Relaxed surfaces of Ba6Ti4Nb4O19 (Fmm2)

Miller indices refer to the conventional cell with roughly a = 53.4 Å, b = 5.8 Å, c = 5.8 Å. A slab's termination, or an adsorbate's site, needn't be the most stable one. Unless it was free, the lattice is the bulk crystal's, which may come from another functional.

A (100) slab (6 Ba, 4 Nb, 19 O and 4 Ti atoms), relaxed in RPBE:
33
Lattice="4.2166 0 0 -0.0347 4.2165 0 0 0 40.0092" pbc="T T F"
O 0.079 4.104 7.932
Ba 1.991 2.207 7.992
Ti 4.094 0.121 9.803
O 0.021 1.976 9.827
O 2.206 4.18 9.827
Ba 2.035 2.163 11.872
O 0.057 4.125 11.854
Ti 4.1 0.116 13.822
O 0.031 1.958 13.841
O 2.224 4.17 13.841
Ba 2.078 2.121 15.801
O 0.043 4.139 15.805
O 0.019 2.069 17.88
Nb 0.005 4.177 17.94
O 2.113 4.18 17.88
Nb 0.018 2.073 20.005
O 2.128 2.072 20.005
Nb 2.109 4.181 20.005
O 0.019 2.069 22.129
Nb 0.005 4.177 22.069
O 2.113 4.18 22.129
Ba 2.078 2.121 24.208
O 0.043 4.139 24.204
Ti 4.1 0.116 26.187
O 0.031 1.958 26.168
O 2.224 4.17 26.168
Ba 2.035 2.163 28.137
O 0.057 4.125 28.155
Ti 4.094 0.121 30.206
O 0.021 1.976 30.183
O 2.206 4.18 30.183
Ba 1.991 2.207 32.018
O 0.079 4.104 32.077

A (100) slab with O added as an adsorbate (12 Ba, 8 Nb, 39 O and 8 Ti atoms), relaxed in RPBE with the first 56 atoms held:
67
Lattice="4.1819 4.2165 0 -4.2514 4.2165 0 0 0 40.0092" pbc="T T F"
Ba -2.225 2.207 6.742
Ba 1.991 2.207 6.742
O -4.138 4.104 6.682
O 0.079 4.104 6.682
Ti -0.122 0.121 8.553
O 0.021 1.976 8.577
O -2.011 4.18 8.577
O 2.206 4.18 8.577
Ti -0.157 4.338 8.553
O -0.014 6.193 8.577
Ba -2.181 2.163 10.622
Ba 2.035 2.163 10.622
O -4.16 4.125 10.604
O 0.057 4.125 10.604
Ti -0.117 0.116 12.572
O 0.031 1.958 12.591
O -1.993 4.17 12.591
O 2.224 4.17 12.591
Ti -0.152 4.332 12.572
O -0.004 6.175 12.591
Ba -2.139 2.121 14.551
Ba 2.078 2.121 14.551
O -4.173 4.139 14.555
O 0.043 4.139 14.555
O 0.019 2.069 16.63
O -2.104 4.18 16.63
O 2.113 4.18 16.63
O -0.015 6.286 16.63
Nb -4.212 4.177 16.69
Nb 0.005 4.177 16.69
O -2.089 2.072 18.755
Nb 0.018 2.073 18.755
Nb -2.107 4.181 18.755
Nb 2.109 4.181 18.755
O -2.124 6.288 18.755
Nb -0.016 6.289 18.755
Nb -4.212 4.177 20.819
Nb 0.005 4.177 20.819
O 0.019 2.069 20.879
O -2.104 4.18 20.879
O 2.113 4.18 20.879
O -0.015 6.286 20.879
Ba -2.139 2.121 22.958
Ba 2.078 2.121 22.958
O -4.173 4.139 22.954
O 0.043 4.139 22.954
Ti -0.117 0.116 24.937
O 0.031 1.958 24.918
O -1.993 4.17 24.918
O 2.224 4.17 24.918
Ti -0.152 4.332 24.937
O -0.004 6.175 24.918
Ba -2.181 2.163 26.887
Ba 2.035 2.163 26.887
O -4.16 4.125 26.905
O 0.057 4.125 26.905
Ti 4.045 4.267 28.843
O -1.984 4.182 28.934
O 2.212 4.168 28.892
O 0.001 6.272 28.92
O 0.039 1.866 28.996
Ti -0.153 4.406 28.978
O 0.116 4.168 30.794
Ba -2.097 2.127 30.886
Ba 1.939 2.161 30.925
O 0.016 8.114 30.917
O -0.085 0.74 31.97

A (100) slab with O added as an adsorbate (12 Ba, 8 Nb, 39 O and 8 Ti atoms), relaxed in RPBE with the first 56 atoms held:
67
Lattice="4.1819 4.2165 0 -4.2514 4.2165 0 0 0 40.0092" pbc="T T F"
Ba -2.225 2.207 6.742
Ba 1.991 2.207 6.742
O -4.138 4.104 6.682
O 0.079 4.104 6.682
Ti -0.122 0.121 8.553
O 0.021 1.976 8.577
O -2.011 4.18 8.577
O 2.206 4.18 8.577
Ti -0.157 4.338 8.553
O -0.014 6.193 8.577
Ba -2.181 2.163 10.622
Ba 2.035 2.163 10.622
O -4.16 4.125 10.604
O 0.057 4.125 10.604
Ti -0.117 0.116 12.572
O 0.031 1.958 12.591
O -1.993 4.17 12.591
O 2.224 4.17 12.591
Ti -0.152 4.332 12.572
O -0.004 6.175 12.591
Ba -2.139 2.121 14.551
Ba 2.078 2.121 14.551
O -4.173 4.139 14.555
O 0.043 4.139 14.555
O 0.019 2.069 16.63
O -2.104 4.18 16.63
O 2.113 4.18 16.63
O -0.015 6.286 16.63
Nb -4.212 4.177 16.69
Nb 0.005 4.177 16.69
O -2.089 2.072 18.755
Nb 0.018 2.073 18.755
Nb -2.107 4.181 18.755
Nb 2.109 4.181 18.755
O -2.124 6.288 18.755
Nb -0.016 6.289 18.755
Nb -4.212 4.177 20.819
Nb 0.005 4.177 20.819
O 0.019 2.069 20.879
O -2.104 4.18 20.879
O 2.113 4.18 20.879
O -0.015 6.286 20.879
Ba -2.139 2.121 22.958
Ba 2.078 2.121 22.958
O -4.173 4.139 22.954
O 0.043 4.139 22.954
Ti -0.117 0.116 24.937
O 0.031 1.958 24.918
O -1.993 4.17 24.918
O 2.224 4.17 24.918
Ti -0.152 4.332 24.937
O -0.004 6.175 24.918
Ba -2.181 2.163 26.887
Ba 2.035 2.163 26.887
O -4.16 4.125 26.905
O 0.057 4.125 26.905
Ti -0.124 4.305 28.847
O 0.026 2.006 28.895
O 2.177 4.174 28.895
Ti -0.166 0.165 28.968
O -1.949 4.156 28.972
O 0.01 6.131 28.972
O -4.17 4.135 30.792
Ba 2.079 2.12 30.87
Ba -2.273 2.255 30.948
O 0.215 3.969 30.895
O -0.508 4.686 31.98

A (100) slab with H2O added as an adsorbate (12 Ba, 2 H, 8 Nb, 39 O and 8 Ti atoms), relaxed in RPBE with the first 56 atoms held:
69
Lattice="4.1819 4.2165 0 -4.2514 4.2165 0 0 0 40.0092" pbc="T T F"
Ba -2.225 2.207 6.742
Ba 1.991 2.207 6.742
O -4.138 4.104 6.682
O 0.079 4.104 6.682
Ti -0.122 0.121 8.553
O 0.021 1.976 8.577
O -2.011 4.18 8.577
O 2.206 4.18 8.577
Ti -0.157 4.338 8.553
O -0.014 6.193 8.577
Ba -2.181 2.163 10.622
Ba 2.035 2.163 10.622
O -4.16 4.125 10.604
O 0.057 4.125 10.604
Ti -0.117 0.116 12.572
O 0.031 1.958 12.591
O -1.993 4.17 12.591
O 2.224 4.17 12.591
Ti -0.152 4.332 12.572
O -0.004 6.175 12.591
Ba -2.139 2.121 14.551
Ba 2.078 2.121 14.551
O -4.173 4.139 14.555
O 0.043 4.139 14.555
O 0.019 2.069 16.63
O -2.104 4.18 16.63
O 2.113 4.18 16.63
O -0.015 6.286 16.63
Nb -4.212 4.177 16.69
Nb 0.005 4.177 16.69
O -2.089 2.072 18.755
Nb 0.018 2.073 18.755
Nb -2.107 4.181 18.755
Nb 2.109 4.181 18.755
O -2.124 6.288 18.755
Nb -0.016 6.289 18.755
Nb -4.212 4.177 20.819
Nb 0.005 4.177 20.819
O 0.019 2.069 20.879
O -2.104 4.18 20.879
O 2.113 4.18 20.879
O -0.015 6.286 20.879
Ba -2.139 2.121 22.958
Ba 2.078 2.121 22.958
O -4.173 4.139 22.954
O 0.043 4.139 22.954
Ti -0.117 0.116 24.937
O 0.031 1.958 24.918
O -1.993 4.17 24.918
O 2.224 4.17 24.918
Ti -0.152 4.332 24.937
O -0.004 6.175 24.918
Ba -2.181 2.163 26.887
Ba 2.035 2.163 26.887
O -4.16 4.125 26.905
O 0.057 4.125 26.905
O 2.124 4.173 28.833
Ti -0.059 4.345 28.845
O 0.007 6.166 28.876
O 0.029 1.966 28.968
O -1.875 4.154 29.045
Ti 3.966 4.342 28.962
O -0.112 8.223 30.755
Ba 2.045 2.087 30.898
Ba -2.245 2.281 30.955
O 0.38 4.198 30.956
H -0.295 4.257 31.701
O -1.635 4.311 32.684
H -1.443 4.317 33.632

A (100) slab with H2O added as an adsorbate (12 Ba, 2 H, 8 Nb, 39 O and 8 Ti atoms), relaxed in RPBE with the first 56 atoms held:
69
Lattice="4.1819 4.2165 0 -4.2514 4.2165 0 0 0 40.0092" pbc="T T F"
Ba -2.225 2.207 6.742
Ba 1.991 2.207 6.742
O -4.138 4.104 6.682
O 0.079 4.104 6.682
Ti -0.122 0.121 8.553
O 0.021 1.976 8.577
O -2.011 4.18 8.577
O 2.206 4.18 8.577
Ti -0.157 4.338 8.553
O -0.014 6.193 8.577
Ba -2.181 2.163 10.622
Ba 2.035 2.163 10.622
O -4.16 4.125 10.604
O 0.057 4.125 10.604
Ti -0.117 0.116 12.572
O 0.031 1.958 12.591
O -1.993 4.17 12.591
O 2.224 4.17 12.591
Ti -0.152 4.332 12.572
O -0.004 6.175 12.591
Ba -2.139 2.121 14.551
Ba 2.078 2.121 14.551
O -4.173 4.139 14.555
O 0.043 4.139 14.555
O 0.019 2.069 16.63
O -2.104 4.18 16.63
O 2.113 4.18 16.63
O -0.015 6.286 16.63
Nb -4.212 4.177 16.69
Nb 0.005 4.177 16.69
O -2.089 2.072 18.755
Nb 0.018 2.073 18.755
Nb -2.107 4.181 18.755
Nb 2.109 4.181 18.755
O -2.124 6.288 18.755
Nb -0.016 6.289 18.755
Nb -4.212 4.177 20.819
Nb 0.005 4.177 20.819
O 0.019 2.069 20.879
O -2.104 4.18 20.879
O 2.113 4.18 20.879
O -0.015 6.286 20.879
Ba -2.139 2.121 22.958
Ba 2.078 2.121 22.958
O -4.173 4.139 22.954
O 0.043 4.139 22.954
Ti -0.117 0.116 24.937
O 0.031 1.958 24.918
O -1.993 4.17 24.918
O 2.224 4.17 24.918
Ti -0.152 4.332 24.937
O -0.004 6.175 24.918
Ba -2.181 2.163 26.887
Ba 2.035 2.163 26.887
O -4.16 4.125 26.905
O 0.057 4.125 26.905
Ti -0.083 0.134 28.942
O 0.037 1.989 28.936
O -2.039 4.157 28.924
O 2.24 4.199 28.922
Ti -0.204 4.325 28.93
O -0.036 6.169 28.912
Ba 2.024 2.313 30.8
O 0.069 4.137 30.834
Ba 1.944 6.26 30.758
O 0.037 8.313 30.835
H -1.231 4.234 32.124
H -2.849 4.237 32.169
O -2.026 4.281 32.737

A (100) slab with H2O added as an adsorbate (12 Ba, 2 H, 8 Nb, 39 O and 8 Ti atoms), relaxed in RPBE with the first 56 atoms held:
69
Lattice="4.1819 4.2165 0 -4.2514 4.2165 0 0 0 40.0092" pbc="T T F"
Ba -2.225 2.207 6.742
Ba 1.991 2.207 6.742
O -4.138 4.104 6.682
O 0.079 4.104 6.682
Ti -0.122 0.121 8.553
O 0.021 1.976 8.577
O -2.011 4.18 8.577
O 2.206 4.18 8.577
Ti -0.157 4.338 8.553
O -0.014 6.193 8.577
Ba -2.181 2.163 10.622
Ba 2.035 2.163 10.622
O -4.16 4.125 10.604
O 0.057 4.125 10.604
Ti -0.117 0.116 12.572
O 0.031 1.958 12.591
O -1.993 4.17 12.591
O 2.224 4.17 12.591
Ti -0.152 4.332 12.572
O -0.004 6.175 12.591
Ba -2.139 2.121 14.551
Ba 2.078 2.121 14.551
O -4.173 4.139 14.555
O 0.043 4.139 14.555
O 0.019 2.069 16.63
O -2.104 4.18 16.63
O 2.113 4.18 16.63
O -0.015 6.286 16.63
Nb -4.212 4.177 16.69
Nb 0.005 4.177 16.69
O -2.089 2.072 18.755
Nb 0.018 2.073 18.755
Nb -2.107 4.181 18.755
Nb 2.109 4.181 18.755
O -2.124 6.288 18.755
Nb -0.016 6.289 18.755
Nb -4.212 4.177 20.819
Nb 0.005 4.177 20.819
O 0.019 2.069 20.879
O -2.104 4.18 20.879
O 2.113 4.18 20.879
O -0.015 6.286 20.879
Ba -2.139 2.121 22.958
Ba 2.078 2.121 22.958
O -4.173 4.139 22.954
O 0.043 4.139 22.954
Ti -0.117 0.116 24.937
O 0.031 1.958 24.918
O -1.993 4.17 24.918
O 2.224 4.17 24.918
Ti -0.152 4.332 24.937
O -0.004 6.175 24.918
Ba -2.181 2.163 26.887
Ba 2.035 2.163 26.887
O -4.16 4.125 26.905
O 0.057 4.125 26.905
O -1.992 4.188 28.788
Ti -0.188 4.301 28.83
O 0.018 6.114 28.917
Ti -0.09 0.162 28.979
O 0.036 2.034 28.957
O 2.217 4.161 29.036
O -3.976 4.096 30.747
Ba 2.129 2.182 30.91
Ba 2.004 6.343 30.92
O -0.36 4.153 30.985
H 0.314 4.199 31.732
O 1.671 4.246 32.662
H 1.516 4.239 33.617
